Relaxed structures: amorphous SiO2/HfO2 with an oxide layer of 50% Ti and 50% W

Each slab has the added oxide between SiO2 below and HfO2 above. Learned potentials melted, quenched and relaxed it. DFT then relaxed only its middle, for up to 12 steps.

A slab (Hf24O116Si24Ti4W4), relaxed in r2SCAN:
172
Lattice="10.5 0 0 0 10.5 0 0 0 30" pbc="T T F"
O 3.533 9.895 5.299
O 1.272 0.677 5.388
O 3.287 2.171 5.355
O 3.229 7.18 5.649
O 9.991 2.781 5.742
Si 2.821 0.724 5.902
O 2.45 4.68 5.866
O 5.011 3.895 6.043
O 9.232 0.253 6.091
Si 0.002 1.269 6.149
O 7.404 2.807 6.199
Si 3.462 3.5 6.262
Si 3.416 8.642 6.33
Si 2.376 6.126 6.56
Si 8.826 3.444 6.67
O 0.836 6.633 6.722
O 8.62 5.064 6.769
Si 6.089 3.212 7.046
O 1.993 8.897 7.126
O 7.237 9.408 7.217
O 4.726 8.61 7.263
Si 8.752 9.887 7.391
O 3.221 0.674 7.508
O 6.768 6.92 7.463
O 9.786 8.64 7.563
O 0.48 1.343 7.709
Si 0.744 7.982 7.652
O 5.498 1.942 7.868
O 3.233 3.182 7.861
Si 7.53 5.58 7.885
Si 6.188 8.374 7.881
O 6.457 4.384 8.098
O 3.021 6.167 8.075
O 9.069 2.975 8.212
Si 3.953 1.817 8.41
O 8.807 0.345 8.71
Si 9.789 1.639 8.769
O 1.091 7.523 9.188
O 8.256 5.748 9.34
Si 2.527 6.799 9.476
O 6.098 8.487 9.484
O 3.879 1.68 9.984
O 3.578 7.901 9.961
O 10.178 1.958 10.299
O 2.503 5.607 10.535
Si 4.932 8.465 10.607
Si 8.223 6.008 10.929
O 4.599 9.933 11.095
O 8.404 7.59 11.174
Si 4.376 0.977 11.348
O 6.835 5.485 11.626
O 10.002 10.21 11.55
Si 9.897 1.319 11.765
O 9.472 5.315 11.765
O 5.779 1.609 11.874
O 5.343 7.612 11.897
O 2.443 3.531 12.022
Si 2.766 5.106 12.039
O 7.28 9.891 12.085
Ti 8.874 8.984 12.231
O 3.163 1.077 12.406
O 8.43 1.703 12.406
O 4.303 5.314 12.532
Si 5.678 6.177 12.54
Si 7.027 0.881 12.642
O 0.58 1.815 12.754
Si 2.134 2.224 12.89
O 1.68 5.862 12.963
O 10.314 7.785 13.123
Ti 10.369 5.962 13.188
O 6.204 6.432 14.067
O 8.988 9.551 14.077
O 6.532 0.749 14.204
O 1.959 8.723 14.25
O 2.496 2.501 14.436
O 0.269 4.649 14.745
O 8.939 6.26 14.653
O 4.908 9.033 14.696
Ti 10.443 8.894 14.772
O 7.128 4.139 15.177
Si 5.626 10.422 15.253
O 0.74 0.072 15.446
W 3.289 8.389 15.369
Ti 7.336 6.127 15.457
O 4.27 0.783 15.58
O 3.419 6.697 15.591
Si 3.377 2.121 15.7
O 4.534 3.284 15.934
O 0.371 7.365 15.955
W 10.492 5.626 16.195
W 6.226 3.524 16.594
O 9.309 9.542 16.626
O 6.422 10.015 16.575
O 9.939 2.148 16.764
O 7.376 7.438 16.777
W 10.399 0.515 16.973
O 2.397 2.089 16.963
O 7.274 2.131 16.98
O 2.827 9.078 16.963
O 8.971 5.336 17.102
O 6.363 5.242 17.27
O 1.27 5.102 17.366
Hf 7.601 9.154 17.901
O 1.048 0.256 18.456
O 5.723 3.12 18.526
O 8.979 0.459 18.639
Hf 7.702 6.044 18.744
O 3.734 7.32 18.827
O 9.047 7.598 18.75
O 3.595 0.424 18.919
Hf 2.441 2.099 18.925
O 3.275 3.942 18.921
O 1.237 7.518 18.863
Hf 2.343 5.777 18.996
Hf 2.552 9.082 19.034
Hf 7.477 2.016 19.13
O 8.382 3.913 19.097
O 6.536 0.101 19.23
O 6.571 7.848 19.246
O 0.736 2.387 19.93
O 6.131 5.477 20.076
O 0.823 5.416 20.223
Hf 10.194 0.333 20.32
Hf 4.907 3.861 20.262
Hf 5.045 7.227 20.323
Hf 10.255 7.525 20.294
Hf 4.985 0.529 20.368
Hf 9.918 3.939 20.367
O 1.108 9.34 20.531
O 6.169 2.22 20.719
O 8.874 5.835 20.738
O 4.001 9.124 20.707
O 8.886 2.04 20.815
O 3.6 2.155 20.766
O 3.643 5.656 20.796
O 9.042 9.223 20.839
O 4.838 0.424 22.442
O 4.839 3.921 22.442
O 4.84 7.423 22.439
O 10.089 0.414 22.456
O 10.091 3.916 22.459
O 10.091 7.418 22.459
O 2.311 0.418 22.637
O 7.563 0.427 22.649
O 2.313 3.921 22.64
O 7.565 3.924 22.647
O 2.311 7.421 22.636
O 7.567 7.426 22.648
Hf 3.43 2.171 22.923
Hf 8.681 2.174 22.943
Hf 3.429 5.673 22.923
Hf 8.682 5.674 22.943
Hf 3.429 9.171 22.921
Hf 8.681 9.177 22.942
Hf 0.849 0.417 24.036
Hf 6.09 0.426 24.031
Hf 0.851 3.918 24.038
Hf 6.091 3.925 24.03
Hf 0.849 7.419 24.038
Hf 6.091 7.426 24.027
O 4.8 2.178 24.399
O 10.059 2.168 24.412
O 4.799 5.678 24.397
O 10.054 5.666 24.416
O 4.799 9.175 24.395
O 10.054 9.174 24.415
O 2.001 2.167 24.455
O 7.242 2.177 24.465
O 1.997 5.672 24.455
O 7.239 5.676 24.46
O 1.998 9.166 24.455
O 7.239 9.177 24.461

A slab (Hf24O116Si24Ti4W4), relaxed in r2SCAN:
172
Lattice="10.5 0 0 0 10.5 0 0 0 30" pbc="T T F"
O 6.418 1.572 5.381
O 6.151 4.342 5.407
O 4.098 6.416 5.382
O 1.29 6.825 5.426
O 9.166 7.465 5.526
O 8.534 3.008 5.554
O 7.341 9.453 5.688
O 4.811 10.078 5.946
O 0.769 2.7 5.953
Si 6.956 3.012 5.95
O 10.021 4.987 6.016
Si 5.498 5.743 6.014
O 6.619 6.899 5.958
Si 6.309 0.128 6.14
Si 2.75 7.057 6.121
Si 10.364 6.546 6.156
Si 7.791 7.989 6.241
O 2.642 0.963 6.411
Si 9.867 3.431 6.361
O 2.774 8.665 6.352
Si 3.431 10.082 6.775
Si 2.055 2.389 6.909
O 3.116 3.634 6.929
O 5.06 5.32 7.521
O 2.64 6.227 7.515
O 6.863 2.955 7.583
O 6.517 0.387 7.725
O 10.346 6.828 7.767
O 8.091 8.083 7.848
O 9.66 3.035 7.936
Si 3.524 4.917 7.874
O 3.594 10.123 8.381
O 1.585 2.335 8.467
Si 6.589 1.735 8.611
Si 9.029 7.041 8.687
O 8.13 5.674 8.861
Si 0.119 2.454 9.098
O 5.16 2.188 9.279
O 3.557 4.372 9.407
O 10.101 1.013 9.658
O 5.222 8.47 9.748
O 7.554 1.41 9.85
Si 3.866 9.383 9.763
O 6.064 4.509 10.026
O 9.567 7.758 10.033
Si 4.787 3.541 10.102
O 0.058 3.505 10.31
Si 7.342 5.401 10.286
O 2.683 8.355 10.26
Si 8.84 0.912 10.693
O 4.076 0.048 10.866
O 6.875 6.814 11.005
O 1.592 5.97 11.118
Si 5.527 7.695 11.158
O 8.321 4.586 11.256
Si 2.704 7.119 11.326
O 8.704 9.903 11.289
O 4.269 6.683 11.427
Si 9.724 8.619 11.391
Si 9.53 3.57 11.566
O 4.512 3.193 11.657
O 9.032 2.045 11.846
O 0.656 9.254 11.816
O 5.493 8.891 12.311
Si 4.581 10.275 12.382
O 9.443 7.458 12.529
O 10.341 4.219 12.782
Ti 1.028 5.579 12.87
O 2.217 7.476 12.897
O 5.381 1.068 12.957
Si 5.06 2.665 13.091
O 3.204 10.095 13.242
Ti 1.653 9.172 13.397
O 2.374 4.752 13.548
O 6.292 3.572 13.679
O 7.982 5.742 13.993
Si 9.124 6.891 14.014
O 3.895 2.928 14.21
O 4.619 5.934 14.274
O 0.168 9.674 14.379
O 0.06 6.249 14.553
O 8.685 1.099 14.656
O 8.636 8.148 14.926
W 3.678 4.67 14.969
W 6.808 4.736 15.152
O 2.329 8.655 15.434
W 9.227 10.199 15.435
O 7.856 3.732 15.996
O 5.144 4.214 16.075
O 2.358 5.222 16.116
O 6.832 6.297 16.212
O 7.714 9.737 16.448
Ti 0.515 5.52 16.554
O 10.212 0.151 16.896
O 10.29 4.016 16.871
Hf 7.903 7.793 16.916
W 3.062 8.761 17.02
O 9.809 6.959 17.066
O 4.151 7.353 17.085
O 3.95 10.351 17.057
O 1.654 8.566 18.222
O 6.622 8.083 18.444
O 0.957 5.526 18.526
O 0.761 1.942 18.765
O 8.755 1.94 18.768
O 5.96 2.114 18.797
O 9.091 8.83 18.799
Hf 10.015 0.323 18.923
Hf 4.696 0.456 18.928
O 3.52 2.114 18.853
Hf 10.068 3.621 18.949
O 3.688 5.201 18.889
O 6.089 5.158 18.86
O 8.894 5.403 18.971
Hf 4.953 6.908 19.066
Hf 10.135 7.047 19.146
O 4.045 8.903 19.095
Ti 4.918 3.659 19.374
O 6.337 10.474 20.083
Hf 7.499 8.779 20.249
O 1.087 10.439 20.199
Hf 2.133 1.931 20.278
Hf 7.412 1.858 20.278
Hf 2.255 5.382 20.264
Hf 2.393 8.863 20.306
O 1.02 3.743 20.435
Hf 7.437 5.322 20.371
O 1.123 7.212 20.483
O 8.799 0.15 20.701
O 3.569 0.263 20.706
O 6.213 3.591 20.746
O 8.781 3.567 20.727
O 3.613 7.042 20.729
O 6.295 7.09 20.65
O 3.564 3.629 20.811
O 8.846 7.142 20.778
O 2.418 1.872 22.42
O 7.668 1.872 22.423
O 2.418 5.374 22.42
O 7.668 5.373 22.423
O 2.419 8.872 22.42
O 7.669 8.87 22.422
O 4.947 1.871 22.618
O 10.196 1.869 22.623
O 4.947 5.37 22.617
O 10.196 5.368 22.621
O 4.947 8.871 22.617
O 10.197 8.869 22.62
Hf 3.836 0.122 22.905
Hf 9.086 0.117 22.907
Hf 3.835 3.622 22.903
Hf 9.084 3.618 22.908
Hf 3.834 7.121 22.903
Hf 9.084 7.118 22.908
Hf 1.172 1.868 24.008
Hf 6.421 1.87 24.008
Hf 1.172 5.368 24.008
Hf 6.421 5.37 24.008
Hf 1.173 8.867 24.007
Hf 6.42 8.87 24.007
O 0.027 0.117 24.433
O 2.469 0.12 24.377
O 5.276 0.121 24.43
O 7.718 0.119 24.38
O 0.026 3.619 24.436
O 2.467 3.62 24.376
O 5.276 3.622 24.431
O 7.717 3.622 24.381
O 0.028 7.118 24.432
O 2.468 7.121 24.379
O 5.276 7.121 24.429
O 7.717 7.121 24.382

A slab (Hf24O116Si24Ti4W4), relaxed in r2SCAN:
172
Lattice="10.5 0 0 0 10.5 0 0 0 30" pbc="T T F"
O 2.559 4.74 5.312
O 4.433 6.752 5.326
O 5.259 4.156 5.382
O 10.474 4.151 5.649
Si 4.066 5.213 5.76
O 2.59 8.597 5.759
O 5.133 9.379 5.822
O 5.955 1.586 5.867
O 10.284 9.016 6.037
O 7.864 3.404 6.06
Si 6.244 3.152 6.246
Si 4.122 8.143 6.165
Si 1.242 4.993 6.264
O 0.971 6.608 6.295
O 7.634 10.082 6.323
Si 6.064 0.06 6.48
Si 1.165 8.214 6.466
Si 9.262 3.897 6.724
Si 8.955 9.348 6.963
O 3.843 5.244 7.359
O 9.126 5.378 7.366
O 8.441 7.936 7.536
O 5.896 3.523 7.792
O 1.379 4.453 7.816
O 4.256 7.725 7.763
O 9.848 2.943 7.939
O 5.434 0.229 7.98
O 1.408 8.662 8
O 6.817 6.023 8.14
Si 8.358 6.497 8.216
O 9.446 10.3 8.177
Si 3.867 6.323 8.553
Si 0.545 3.571 8.913
Si 6.134 4.733 8.854
O 7.26 1.285 9.277
O 2.481 6.688 9.316
Si 5.631 1 9.369
Si 2.18 8.306 9.435
Si 8.543 0.263 9.486
O 4.416 2.095 9.5
O 1.736 2.683 9.553
O 4.857 5.506 9.555
O 8.877 6.468 9.733
O 6.987 4.053 10.02
O 3.708 8.798 9.957
O 10.297 4.272 10.142
O 7.914 9.375 10.067
Si 3.029 2.172 10.384
O 1.241 8.844 10.629
O 5.38 0.138 10.715
O 9.372 0.963 10.731
Si 9.522 5.485 10.842
O 2.543 0.743 10.943
Si 4.67 9.258 11.189
O 3.418 3.168 11.618
Si 7.154 3.96 11.621
Si 7.542 9.027 11.612
O 0.103 6.34 11.669
O 6.017 8.424 11.652
O 8.407 4.95 11.91
O 7.525 2.452 12.026
Ti 1.939 9.914 12.031
Si 8.584 1.248 12.161
O 8.64 7.995 12.177
O 5.756 4.33 12.357
O 3.65 9.376 12.475
O 7.748 10.395 12.494
Si 10.071 7.478 12.673
Si 4.408 3.558 12.83
O 0.731 8.53 13.142
O 9.598 1.694 13.349
O 1.443 0.524 13.421
O 4.822 2.303 13.758
O 3.518 4.577 13.797
O 1.348 3.067 13.998
Si 0.522 1.64 14.114
O 4.214 7.319 14.136
O 9.9 6.841 14.156
W 2.096 4.524 14.973
O 1.809 6.261 15.11
Ti 0.375 8.068 15.067
O 5.073 9.888 15.083
W 3.894 8.555 15.248
O 9.696 9.346 15.213
Hf 5.361 1.44 15.41
O 2.155 9.271 15.428
O 7.275 1.003 15.457
O 0.278 1.27 15.728
O 0.189 4.359 15.747
Hf 8.671 0.059 16.425
O 8.749 6.424 16.386
O 3.473 1.223 16.48
O 2.883 3.968 16.454
O 5.513 2.919 16.778
Hf 1.755 0.322 16.873
O 7.998 3.746 16.941
W 9.375 4.909 16.852
O 4.103 7.841 16.875
O 0.524 7.933 17.043
O 7.737 8.954 17.184
Hf 3.86 2.81 18.046
O 8.005 1.048 18.122
O 10.277 10.165 18.057
O 10.218 5.171 18.44
O 2.379 9.559 18.394
Hf 6.978 2.812 18.468
O 2.04 1.631 18.565
O 5.352 1.468 18.683
O 5.867 6.922 18.729
Ti 7.252 8.372 18.746
O 5.621 9.357 18.706
W 0.468 8.321 18.807
O 9.695 2.542 18.868
O 2.075 7.189 18.907
Hf 4.05 8.08 18.922
O 9.273 7.615 19.003
O 5.205 3.985 19.149
O 2.449 4.073 19.102
Ti 0.759 3.005 19.487
O 7.683 4.481 19.657
Hf 9.17 0.659 19.832
O 7.706 9.675 20.034
Hf 2.349 0.249 20.21
Hf 5.698 0.265 20.187
Hf 5.929 5.545 20.15
Hf 2.068 5.647 20.24
Hf 9.225 5.739 20.217
O 0.533 9.538 20.256
O 7.399 1.704 20.542
O 3.987 6.525 20.516
O 3.914 9.44 20.473
O 0.452 6.916 20.65
O 3.89 1.527 20.701
O 0.582 1.566 20.69
O 0.411 4.362 20.692
O 7.52 6.826 20.705
O 2.224 0.427 22.314
O 5.722 0.428 22.314
O 9.226 0.427 22.314
O 2.223 5.678 22.312
O 5.724 5.678 22.312
O 9.225 5.678 22.311
O 2.224 2.953 22.506
O 5.724 2.953 22.508
O 9.221 2.953 22.506
O 2.223 8.205 22.504
O 5.724 8.204 22.507
O 9.223 8.204 22.506
Hf 0.472 1.838 22.796
Hf 3.973 1.838 22.797
Hf 7.473 1.839 22.797
Hf 0.472 7.088 22.794
Hf 3.973 7.089 22.794
Hf 7.473 7.089 22.795
Hf 2.224 4.424 23.895
Hf 5.724 4.425 23.895
Hf 9.223 4.425 23.895
Hf 2.224 9.674 23.896
Hf 5.724 9.675 23.897
Hf 9.225 9.674 23.897
O 0.474 0.469 24.271
O 3.973 0.468 24.272
O 7.473 0.467 24.271
O 0.473 3.277 24.318
O 3.973 3.277 24.321
O 7.473 3.276 24.324
O 0.472 5.719 24.269
O 3.972 5.718 24.269
O 7.475 5.718 24.268
O 0.474 8.526 24.32
O 3.972 8.527 24.321
O 7.474 8.526 24.323

A slab (Hf24O116Si24Ti4W4), relaxed in r2SCAN:
172
Lattice="10.5 0 0 0 10.5 0 0 0 30" pbc="T T F"
O 8.712 0.802 5.351
O 3.571 0.845 5.519
O 0.924 1.578 5.466
O 3.072 6.178 5.507
O 9.361 3.34 5.593
O 2.744 3.464 5.607
O 6.132 10.405 5.75
O 8.337 8.736 5.793
Si 9.87 1.815 5.931
O 0.664 5.128 5.915
Si 2.43 1.911 6.035
O 8.807 6.131 6.003
O 4.128 8.732 5.977
Si 7.721 10.218 6.095
Si 2.249 4.91 6.156
Si 9.651 4.77 6.337
Si 4.583 10.281 6.276
Si 3.612 7.319 6.563
Si 8.448 7.494 6.833
O 4.711 6.505 7.442
O 9.931 1.533 7.535
O 7.008 7.413 7.527
O 2.352 7.602 7.573
O 2.51 1.845 7.662
O 7.852 10.403 7.707
O 2.392 4.998 7.78
O 4.439 0.126 7.879
O 9.295 4.494 7.91
O 9.434 7.773 8.111
O 7.606 2.42 8.203
O 6.715 4.896 8.291
Si 6.062 6.389 8.302
Si 8.604 1.15 8.388
Si 2.115 6.365 8.612
Si 3.667 1.329 8.681
Si 7.96 3.932 8.662
O 4.771 2.489 9.057
O 1.091 9.289 9.149
Si 10.421 8.145 9.279
O 0.742 6.726 9.429
O 5.716 7.01 9.728
O 3.193 6.221 9.83
O 2.866 0.584 9.923
O 9.079 0.779 9.889
O 8.436 3.931 10.18
O 3.679 8.701 10.228
Si 2.308 9.57 10.217
O 9.306 8.723 10.336
Si 4.284 7.221 10.469
Si 4.763 3.052 10.685
Si 8.88 10.132 11.043
O 0.341 2.914 11.075
O 3.17 3.097 11.085
O 5.468 4.455 11.186
Si 9.317 3.445 11.44
O 5.652 1.923 11.452
O 1.567 9.058 11.592
O 7.382 10.444 11.611
Si 1.778 2.81 11.883
O 7.446 6.256 11.901
O 4.73 6.837 11.974
O 8.3 2.352 12.114
Si 6.98 1.412 12.244
Si 5.911 5.714 12.203
O 9.536 4.736 12.37
O 9.965 7.346 12.447
O 9.816 10.047 12.384
Si 0.292 8.747 12.57
O 1.826 1.414 12.755
Si 8.867 6.157 12.752
O 1.61 3.756 13.212
O 6.568 1.325 13.815
O 5.925 5.451 13.801
O 1.01 8.681 14.046
O 9.881 2.204 14.278
Ti 1.216 2.33 14.298
O 8.522 6.168 14.322
O 3.839 10.097 14.266
Ti 5.208 0.731 14.988
W 2.256 9.63 15.037
Ti 6.945 5.983 15.25
O 1.493 0.659 15.431
O 8.527 0.058 15.529
O 7.961 3.628 15.505
W 8.709 1.844 15.673
O 1.98 3.168 15.764
O 6.971 7.698 15.839
O 3.403 5.618 15.854
O 5.935 10.17 16.138
O 4.586 1.859 16.221
O 2.612 8.826 16.489
O 6.09 5.162 16.737
W 2.341 4.632 16.753
O 9.909 1.996 16.926
Hf 7.73 9.162 16.851
O 7.276 1.869 17.033
O 0.871 5.572 17.001
O 10.109 8.925 17.055
Ti 7.436 4.004 17.252
O 8.601 5.4 17.444
Hf 5.497 1.282 17.962
O 3.301 4.139 18.271
O 6.463 9.931 18.403
O 8.428 8.046 18.523
O 0.883 0.114 18.633
O 0.796 3.449 18.626
O 5.915 3.44 18.564
O 3.934 0.034 18.651
O 8.949 0.061 18.733
O 6.04 7.087 18.69
Hf 10.084 5.155 18.792
O 3.504 7.073 18.802
W 10.218 8.945 18.82
O 8.643 3.411 18.863
Hf 4.972 5.37 18.906
O 0.313 7.159 18.924
Hf 10.161 1.77 19.079
Hf 4.852 8.699 19.138
O 6.31 1.471 19.977
Hf 2.394 0.208 20.12
Hf 7.546 7.064 20.148
Hf 2.294 3.554 20.178
Hf 2.084 7.099 20.213
Hf 7.561 10.367 20.22
Hf 7.235 3.257 20.256
O 6.458 5.209 20.298
O 1.188 5.29 20.306
O 1.135 8.945 20.259
O 1.08 1.834 20.531
O 9 5.608 20.488
O 3.583 1.92 20.571
O 3.763 5.173 20.61
O 6.313 8.752 20.623
O 9.023 8.796 20.645
O 8.793 1.727 20.684
O 3.572 8.868 20.679
O 2.487 0.071 22.296
O 7.74 0.066 22.294
O 2.488 3.559 22.287
O 7.743 3.577 22.286
O 2.494 7.048 22.293
O 7.746 7.077 22.285
O 5.012 0.069 22.49
O 10.266 0.068 22.501
O 5.017 3.568 22.474
O 10.265 3.57 22.488
O 5.019 7.064 22.476
O 10.273 7.071 22.485
Hf 3.896 1.82 22.777
Hf 9.153 1.82 22.779
Hf 3.897 5.314 22.771
Hf 9.153 5.323 22.772
Hf 3.904 8.814 22.774
Hf 9.153 8.818 22.784
Hf 1.238 0.066 23.884
Hf 6.484 0.07 23.875
Hf 1.237 3.566 23.875
Hf 6.481 3.572 23.867
Hf 1.236 7.062 23.878
Hf 6.487 7.068 23.867
O 7.773 1.826 24.241
O 2.526 5.306 24.247
O 7.773 5.327 24.238
O 2.529 8.81 24.241
O 0.086 1.821 24.309
O 2.527 1.819 24.253
O 5.334 1.825 24.3
O 0.083 5.32 24.305
O 5.332 5.319 24.296
O 0.088 8.812 24.314
O 5.337 8.816 24.298
O 7.776 8.819 24.25

A slab (Hf24O116Si24Ti4W4), relaxed in r2SCAN:
172
Lattice="10.5 0 0 0 10.5 0 0 0 30" pbc="T T F"
O 4.519 5.859 5.279
O 6.736 7.377 5.418
O 4.384 8.617 5.381
O 4.951 3.143 5.614
O 5.227 0.574 5.816
O 8.844 5.83 5.756
Si 5.155 7.275 5.802
O 8.979 3.137 5.955
O 2.621 10.382 6.068
O 0.638 4.596 6.213
Si 4.517 4.554 6.27
Si 4.161 9.939 6.287
Si 8.043 7.101 6.353
O 9.036 8.365 6.415
O 8.569 0.456 6.461
O 1.422 2.11 6.523
Si 9.541 4.578 6.472
Si 5.426 1.963 6.631
Si 8.461 1.982 6.977
O 3.075 4.313 6.963
Si 1.598 0.597 7.104
Si 1.624 3.633 7.077
O 6.899 2.22 7.196
Si 9.264 9.726 7.251
O 0.322 10.137 7.296
O 5.689 4.797 7.377
O 5.017 7.252 7.428
O 7.51 6.721 7.85
O 4.37 9.854 7.927
O 4.508 1.939 7.984
O 9.303 4.631 8.105
Si 6.006 6.187 8.149
O 9.339 2.092 8.358
O 2.257 0.732 8.582
O 1.1 3.578 8.63
O 8.564 9.489 8.719
Si 3.866 0.668 8.768
Si 10.008 3.449 8.99
O 5.742 5.965 9.732
O 6.582 3.193 10.109
O 3.893 3.701 10.203
O 4.34 0.546 10.284
Si 8.84 9.35 10.283
O 10.454 9.395 10.303
O 10.038 3.653 10.606
W 5.421 4.327 10.618
O 8.211 8.047 11.092
O 8.298 0.087 11.2
O 1.401 5.509 11.409
O 2.054 0.109 11.491
Si 0.852 9.565 11.628
Si 3.653 0.203 11.701
Si 0.538 4.17 11.802
O 1.54 8.146 11.799
O 1.661 3.063 12.2
O 4.327 9.343 12.253
Si 1.894 6.712 12.389
O 5.513 4.435 12.487
O 3.824 1.507 12.649
O 3.529 6.758 12.555
Si 7.721 7.789 12.644
O 6.13 7.429 12.738
Si 8.752 0.016 12.762
O 10.327 10.068 12.796
Si 4.579 7.94 13.049
O 10.112 4.527 13.099
Si 2.705 2.495 13.292
O 8.732 6.753 13.378
O 7.887 9.24 13.456
O 8.464 1.346 13.552
O 0.984 6.598 13.727
Si 10.02 5.899 14.006
O 3.555 3.579 14.23
W 5.76 3.971 14.275
O 7.553 3.965 14.301
O 1.884 1.826 14.517
O 4.311 8.185 14.607
O 5.757 2.282 14.767
O 1.888 9.66 15.119
Hf 7.998 2.134 15.312
O 9.663 9.39 15.441
O 5.489 5.219 15.539
O 9.92 5.725 15.604
O 7.16 0.254 15.759
O 6.955 7.631 15.879
W 7.963 9.175 15.919
Ti 0.74 0.113 15.989
Ti 2.688 2.799 15.975
Ti 3.065 8.434 15.988
O 9.81 1.797 16.12
O 1.796 7.198 16.392
O 1.467 3.989 16.505
O 1.812 1.445 16.911
O 7.133 3.061 16.924
Ti 5.77 6.539 17.037
O 4.241 3.199 17.119
O 4.222 7.134 17.12
Hf 0.688 5.845 17.226
O 3.606 9.573 17.267
Si 5.812 3.403 17.699
O 8.183 9.13 17.654
O 0.575 9.782 17.66
Hf 0.258 2.615 17.822
O 5.62 4.97 18.235
O 10.049 4.387 18.49
O 10.313 7.288 18.481
O 2.311 5.441 18.713
O 6.026 7.574 18.825
O 9.428 1.696 18.852
O 5.801 10.235 19.01
O 5.599 2.628 19.105
O 2.061 2.722 19.08
O 2.261 8.19 19.145
Hf 4.191 8.96 19.081
Hf 3.634 3.983 19.223
W 0.471 8.804 19.269
Hf 7.393 9.129 19.569
O 9.331 9.488 19.907
O 0.911 0.064 20.205
O 3.766 0.14 20.281
O 7.656 5.369 20.397
Hf 5.565 1.187 20.488
Hf 9.377 4.392 20.508
Hf 2.193 1.459 20.648
O 4.093 5.324 20.614
Hf 5.962 6.357 20.601
Hf 2.18 6.481 20.566
Hf 9.324 1.036 20.674
O 7.387 0.277 20.795
O 0.621 5.322 20.891
O 4.19 7.859 20.898
O 3.964 2.634 21.004
O 8.092 2.771 21.026
O 0.719 7.995 21
O 0.38 2.541 21.108
O 7.243 7.922 21.079
O 2.33 1.426 22.704
O 5.823 1.424 22.706
O 9.317 1.424 22.706
O 2.327 6.682 22.68
O 5.82 6.677 22.684
O 9.319 6.679 22.68
O 9.323 3.949 22.895
O 2.327 3.953 22.889
O 5.822 3.95 22.9
O 2.329 9.209 22.878
O 5.832 9.207 22.881
O 9.327 9.207 22.878
Hf 0.575 2.838 23.187
Hf 4.074 2.835 23.192
Hf 7.572 2.836 23.193
Hf 0.578 8.092 23.158
Hf 4.079 8.09 23.159
Hf 7.577 8.089 23.162
Hf 2.33 0.168 24.282
Hf 5.83 0.168 24.285
Hf 9.327 0.168 24.284
Hf 2.326 5.431 24.268
Hf 5.823 5.431 24.276
Hf 9.324 5.43 24.27
O 0.574 6.722 24.63
O 4.072 6.722 24.637
O 7.572 6.723 24.638
O 0.576 1.464 24.657
O 4.076 1.462 24.666
O 7.572 1.464 24.667
O 0.577 4.283 24.704
O 4.071 4.28 24.712
O 7.575 4.283 24.71
O 0.579 9.52 24.696
O 4.08 9.518 24.696
O 7.581 9.519 24.701
